Relaxed crystal structures

V2Ni3Si (P63/mmc), no spin, relaxed in r2SCAN:
{"group": "P6_3/mmc", "cell": {"a": 4.658, "c": 7.332}, "sites": [["V", "4f", "1/3", "2/3", 0.0625], ["Si", "2a", 0, 0, 0], ["Ni", "6h", 0.8295, 0.659, 0.25]]}

TiCrNi3Si (R3m), relaxed in r2SCAN:
{"group": "R3m", "cell": {"a": 4.756, "c": 11.109}, "sites": [["Ti", "3a", 0, 0, 0.124], ["Cr", "3a", 0, 0, 0.8765], ["Ni", "9b", 0.5007, 0.4993, 0.0033], ["Si", "3a", 0, 0, 0.5034]]}
